Crystal record: YCu4Ga (Cmmm)

The starting structure is a guess, made by putting other elements into another crystal's structure, and relaxing or resizing it with learned potentials.

Structure relaxed by r2SCAN in our DFT code. Relaxed separately: PBEsol (our DFT code).

Computing times, on virtual CPUs of a shared AMD EPYC server
Method | k-points | One run
r2SCAN (our DFT code) | 8×8×9 | 61 s on 1 CPU
PBEsol (our DFT code) | 8×8×9 | 33 s on 1 CPU
TM (VASP) | 8×8×9 | not given
r2SCAN+SOC (our DFT code) | 8×8×9 | 88 s on 2 CPUs
HSE06 (our DFT code) | 7×7×7 | 59 s on 4 CPUs
sX-LDA (VASP) | 6×6×8 | not given
One run is the wall time to compute the 6-atom cell from scratch, at fixed geometry with those k-points, plus any analysis of its bands, orbitals and charges, which differs between methods. sX-LDA (VASP) takes its exact exchange from every second k-point along each axis.

The plasma energy is the unscreened one, from the bands' slopes on the Fermi surface, which was sampled on a fine grid of its own, and not on the k-mesh. It is not the plasmon's energy, which is shifted by transitions between bands. Among metals that have been measured, Drude fits to optical data mostly come within 10% of such values for simple and noble metals. They are up to about 40% lower for transition metals and their compounds, and lower still for strongly correlated ones. The mean over directions is a root mean square. The resistivity is only the part that phonons cause in a perfect, ordered crystal, by the Boltzmann equation with harmonic phonons and no thermal expansion. In tests, half of 74 compounds measured 1.1 to 2 times r2SCAN's value, or 1.2 to 2.1 times PBEsol's, in part from their defects. A quarter measured more, carbides often several times as much, and a few about a third less than was computed. The mean over directions is the inverse of the mean conductivity, and is near a polycrystal's value.

The crystal is orthorhombic (Cmmm). Its primitive cell in extended XYZ format, in Å:
6
Lattice="2.5185 -4.3509 0 2.5185 4.3509 0 0 0 4.1025" pbc="T T T"
Cu 1.259 2.175 2.051
Cu 1.259 -2.175 2.051
Cu 2.518 -1.473 0
Cu 2.518 1.473 0
Ga 2.518 0 2.051
Y 0 0 0

Property | r2SCAN | PBEsol
Formation energy (eV/atom) | −0.328 | −0.320
Volume per atom (Å³) | 14.98 | 14.71
Resistivity from phonons at 300 K (mean over directions), in μΩ cm | 10.8 | 11.3
Drude plasma energy (mean over directions), in eV | 6.20 | 5.96

It has no band gap in r2SCAN. It has none in HSE06 or sX-LDA either.

At 0 K, r2SCAN finds no imaginary vibration in a supercell of 72 atoms.